Relaxed surfaces of Pd3S (Cmcm)

Miller indices refer to the conventional cell with roughly a = 7.5 Å, b = 5.4 Å, c = 6.1 Å. A slab's termination, or an adsorbate's site, needn't be the most stable one. Unless it was free, the lattice is the bulk crystal's, which may come from another functional.

A (112) slab (24 Pd and 8 S atoms), relaxed in r2SCAN with the first 14 atoms held:
32
Lattice="4.5489 0 0 -1.7492 10.7715 0 0 0 23.8063" pbc="T T F"
S 2.37 9.083 10.121
Pd 0.069 8.552 10.514
Pd 3.149 0.337 10.615
Pd 0 5.723 10.615
Pd -0.069 2.893 10.716
S 2.179 2.363 11.109
Pd 2.307 7.201 11.515
Pd 0.842 0.766 12.292
S 0.971 5.604 12.697
Pd 3.218 5.074 13.09
Pd 3.149 2.244 13.191
Pd 0 7.63 13.191
Pd 1.331 10.186 13.292
S -0.971 9.656 13.685
S 0.938 1.741 7.438
Pd 3.17 1.356 7.975
Pd -0.873 7.96 7.956
Pd 0.094 3.744 8.062
Pd 1.415 9.34 8.094
Pd 1.377 6.443 8.246
S 3.602 5.741 8.453
Pd -0.852 10.722 8.887
Pd 2.263 4.23 9.725
Pd 0.886 3.737 14.081
Pd 2.252 8.017 14.92
S 4.096 2.226 15.353
Pd 1.772 1.524 15.56
Pd 3.055 4.223 15.745
Pd -0.015 9.398 15.713
Pd 4.022 0.007 15.85
Pd -0.021 6.611 15.831
S 2.211 6.226 16.368

A (112) slab (24 Pd and 8 S atoms), relaxed in r2SCAN with the first 16 atoms held:
32
Lattice="4.5489 0 0 -1.7492 10.7715 0 0 0 23.8063" pbc="T T F"
S 0.938 1.741 6.188
Pd 3.17 1.356 6.725
Pd -0.873 7.96 6.706
Pd 0.094 3.744 6.812
Pd 1.415 9.34 6.844
Pd 1.377 6.443 6.996
S 3.602 5.741 7.203
Pd -0.852 10.722 7.637
Pd 2.263 4.23 8.475
S 2.37 9.083 8.871
Pd 0.069 8.552 9.264
Pd 3.149 0.337 9.365
Pd 0 5.723 9.365
Pd -0.069 2.893 9.466
S 2.179 2.363 9.859
Pd 2.307 7.201 10.265
Pd 0.82 0.785 11.103
S 0.955 5.587 11.424
Pd 3.189 5.071 11.818
Pd 1.286 10.091 11.885
Pd 3.133 2.276 11.964
Pd -0.013 7.587 11.952
S -1.033 9.622 12.442
Pd 0.865 3.757 12.842
Pd 2.238 7.99 13.652
S 4.084 2.279 14.139
Pd 1.768 1.569 14.342
Pd 4.038 0.024 14.368
Pd 0.006 9.402 14.431
Pd 3.036 4.268 14.501
Pd -0.037 6.633 14.616
S 2.191 6.255 15.163

A (112) slab with O added as an adsorbate (1 O, 48 Pd and 16 S atoms), relaxed in r2SCAN with the first 32 atoms held:
65
Lattice="9.0978 0 0 -1.7492 10.7715 0 0 0 23.8063" pbc="T T F"
S 0.938 1.741 6.188
S 5.487 1.741 6.188
Pd 3.17 1.356 6.725
Pd 7.719 1.356 6.725
Pd -0.873 7.96 6.706
Pd 3.676 7.96 6.706
Pd 0.094 3.744 6.812
Pd 4.643 3.744 6.812
Pd 1.415 9.34 6.844
Pd 5.964 9.34 6.844
Pd 1.377 6.443 6.996
Pd 5.926 6.443 6.996
S 3.602 5.741 7.203
S 8.151 5.741 7.203
Pd -0.852 10.722 7.637
Pd 3.697 10.722 7.637
Pd 2.263 4.23 8.475
Pd 6.812 4.23 8.475
S 2.37 9.083 8.871
S 6.919 9.083 8.871
Pd 0.069 8.552 9.264
Pd 4.618 8.552 9.264
Pd 3.149 0.337 9.365
Pd 7.698 0.337 9.365
Pd 0 5.723 9.365
Pd 4.549 5.723 9.365
Pd -0.069 2.893 9.466
Pd 4.48 2.893 9.466
S 2.179 2.363 9.859
S 6.727 2.363 9.859
Pd 2.307 7.201 10.265
Pd 6.856 7.201 10.265
Pd 0.814 0.792 11.108
Pd 5.37 0.79 11.104
S 0.948 5.596 11.441
S 5.496 5.577 11.424
Pd 3.178 5.079 11.838
Pd 7.729 5.078 11.837
Pd -0.019 7.612 11.931
Pd 4.546 7.597 11.917
Pd 1.282 10.101 11.9
Pd 5.838 10.095 11.886
Pd 3.132 2.275 11.96
Pd 7.671 2.278 11.966
S -1.036 9.632 12.445
S 3.519 9.626 12.423
Pd 0.861 3.735 12.83
Pd 5.381 3.773 12.886
Pd 2.242 7.944 13.654
Pd 6.801 7.963 13.659
S 8.642 2.249 14.133
S 4.073 2.252 14.147
Pd 6.309 1.542 14.321
Pd 1.78 1.558 14.363
Pd 0.015 9.363 14.423
Pd 4.548 9.365 14.406
Pd 2.29 10.761 14.382
Pd 6.843 10.765 14.368
Pd 7.57 4.216 14.51
Pd 0.009 6.546 14.545
Pd 4.517 6.545 14.489
Pd 2.98 4.253 14.564
S 6.737 6.212 15.147
S 2.206 6.271 15.19
O 2.245 6.58 16.64

A (112) slab with O added as an adsorbate (1 O, 48 Pd and 16 S atoms), relaxed in r2SCAN with the first 32 atoms held:
65
Lattice="9.0978 0 0 -1.7492 10.7715 0 0 0 23.8063" pbc="T T F"
S 0.938 1.741 6.188
S 5.487 1.741 6.188
Pd 3.17 1.356 6.725
Pd 7.719 1.356 6.725
Pd -0.873 7.96 6.706
Pd 3.676 7.96 6.706
Pd 0.094 3.744 6.812
Pd 4.643 3.744 6.812
Pd 1.415 9.34 6.844
Pd 5.964 9.34 6.844
Pd 1.377 6.443 6.996
Pd 5.926 6.443 6.996
S 3.602 5.741 7.203
S 8.151 5.741 7.203
Pd -0.852 10.722 7.637
Pd 3.697 10.722 7.637
Pd 2.263 4.23 8.475
Pd 6.812 4.23 8.475
S 2.37 9.083 8.871
S 6.919 9.083 8.871
Pd 0.069 8.552 9.264
Pd 4.618 8.552 9.264
Pd 3.149 0.337 9.365
Pd 7.698 0.337 9.365
Pd 0 5.723 9.365
Pd 4.549 5.723 9.365
Pd -0.069 2.893 9.466
Pd 4.48 2.893 9.466
S 2.179 2.363 9.859
S 6.727 2.363 9.859
Pd 2.307 7.201 10.265
Pd 6.856 7.201 10.265
Pd 0.834 0.769 11.069
Pd 5.383 0.79 11.069
S 0.947 5.579 11.432
S 5.5 5.606 11.431
Pd 3.186 5.09 11.828
Pd 7.732 5.065 11.816
Pd 3.136 2.288 11.943
Pd -0.032 7.587 11.917
Pd 4.566 7.632 11.936
Pd 7.687 2.288 11.956
Pd 1.348 10.193 12.021
Pd 5.863 10.197 12.028
S -0.989 9.608 12.392
S 3.569 9.646 12.4
Pd 0.859 3.748 12.85
Pd 5.406 3.784 12.859
Pd 2.223 7.977 13.519
Pd 6.752 8.086 13.707
S 4.066 2.237 14.094
S 8.594 2.222 14.131
Pd 1.745 1.593 14.316
Pd 6.267 1.551 14.273
Pd 0.054 9.52 14.425
Pd 3.043 4.256 14.506
Pd 7.585 4.257 14.502
Pd 4.381 9.501 14.462
Pd 8.509 0.017 14.639
Pd -0.055 6.679 14.575
Pd 4.505 6.662 14.589
S 2.192 6.259 15.055
S 6.746 6.269 15.121
Pd 3.995 0.229 15.205
O 1.152 9.659 16.003

A (112) slab with OH added as an adsorbate (1 H, 1 O, 48 Pd and 16 S atoms), relaxed in r2SCAN with the first 32 atoms held:
66
Lattice="9.0978 0 0 -1.7492 10.7715 0 0 0 23.8063" pbc="T T F"
S 0.938 1.741 6.188
S 5.487 1.741 6.188
Pd 3.17 1.356 6.725
Pd 7.719 1.356 6.725
Pd -0.873 7.96 6.706
Pd 3.676 7.96 6.706
Pd 0.094 3.744 6.812
Pd 4.643 3.744 6.812
Pd 1.415 9.34 6.844
Pd 5.964 9.34 6.844
Pd 1.377 6.443 6.996
Pd 5.926 6.443 6.996
S 3.602 5.741 7.203
S 8.151 5.741 7.203
Pd -0.852 10.722 7.637
Pd 3.697 10.722 7.637
Pd 2.263 4.23 8.475
Pd 6.812 4.23 8.475
S 2.37 9.083 8.871
S 6.919 9.083 8.871
Pd 0.069 8.552 9.264
Pd 4.618 8.552 9.264
Pd 3.149 0.337 9.365
Pd 7.698 0.337 9.365
Pd 0 5.723 9.365
Pd 4.549 5.723 9.365
Pd -0.069 2.893 9.466
Pd 4.48 2.893 9.466
S 2.179 2.363 9.859
S 6.727 2.363 9.859
Pd 2.307 7.201 10.265
Pd 6.856 7.201 10.265
Pd 0.84 0.766 11.092
Pd 5.387 0.789 11.069
S 0.943 5.589 11.43
S 5.503 5.598 11.43
Pd 3.186 5.094 11.832
Pd 7.734 5.079 11.824
Pd 3.135 2.278 11.943
Pd 7.692 2.292 11.948
Pd -0.03 7.601 11.925
Pd 4.578 7.626 11.931
Pd 1.351 10.189 12.012
Pd 5.864 10.2 12.03
S -0.978 9.619 12.449
S 3.569 9.636 12.386
Pd 0.862 3.763 12.85
Pd 5.405 3.758 12.833
Pd 2.231 7.961 13.507
Pd 6.739 8.098 13.715
S 4.077 2.201 14.071
S 8.585 2.229 14.121
Pd 6.286 1.534 14.27
Pd 1.705 1.58 14.289
Pd 0.043 9.502 14.442
Pd 3.062 4.218 14.505
Pd 7.567 4.251 14.5
Pd 4.372 9.509 14.452
Pd -0.061 6.648 14.552
Pd 4.503 6.655 14.585
Pd 8.502 0.015 14.658
S 2.195 6.232 15.044
S 6.741 6.271 15.114
Pd 3.942 0.245 15.168
O 1.159 9.527 16.193
H 1.633 8.687 16.252

A (112) slab (48 Pd and 16 S atoms), relaxed in r2SCAN with the first 32 atoms held:
64
Lattice="9.0978 0 0 -1.7492 10.7715 0 0 0 23.8063" pbc="T T F"
S 0.938 1.741 6.188
S 5.487 1.741 6.188
Pd 3.17 1.356 6.725
Pd 7.719 1.356 6.725
Pd -0.873 7.96 6.706
Pd 3.676 7.96 6.706
Pd 0.094 3.744 6.812
Pd 4.643 3.744 6.812
Pd 1.415 9.34 6.844
Pd 5.964 9.34 6.844
Pd 1.377 6.443 6.996
Pd 5.926 6.443 6.996
S 3.602 5.741 7.203
S 8.151 5.741 7.203
Pd -0.852 10.722 7.637
Pd 3.697 10.722 7.637
Pd 2.263 4.23 8.475
Pd 6.812 4.23 8.475
S 2.37 9.083 8.871
S 6.919 9.083 8.871
Pd 0.069 8.552 9.264
Pd 4.618 8.552 9.264
Pd 3.149 0.337 9.365
Pd 7.698 0.337 9.365
Pd 0 5.723 9.365
Pd 4.549 5.723 9.365
Pd -0.069 2.893 9.466
Pd 4.48 2.893 9.466
S 2.179 2.363 9.859
S 6.727 2.363 9.859
Pd 2.307 7.201 10.265
Pd 6.856 7.201 10.265
Pd 0.819 0.788 11.107
Pd 5.371 0.787 11.108
S 0.954 5.588 11.423
S 5.502 5.59 11.425
Pd 3.188 5.07 11.816
Pd 7.737 5.069 11.814
Pd 1.281 10.092 11.88
Pd 5.834 10.089 11.882
Pd 3.133 2.277 11.964
Pd 7.683 2.276 11.965
Pd -0.014 7.587 11.952
Pd 4.534 7.588 11.952
S -1.037 9.621 12.441
S 3.511 9.623 12.444
Pd 0.865 3.759 12.843
Pd 5.414 3.757 12.839
Pd 2.237 7.991 13.65
Pd 6.786 7.99 13.652
S 4.081 2.284 14.139
S 8.632 2.286 14.143
Pd 1.768 1.572 14.343
Pd 6.315 1.574 14.344
Pd 4.038 0.028 14.359
Pd 8.588 0.031 14.358
Pd 0.006 9.405 14.428
Pd 4.556 9.406 14.429
Pd 3.034 4.274 14.5
Pd 7.58 4.273 14.501
Pd -0.034 6.635 14.618
Pd 4.515 6.638 14.618
S 2.195 6.262 15.171
S 6.743 6.261 15.17
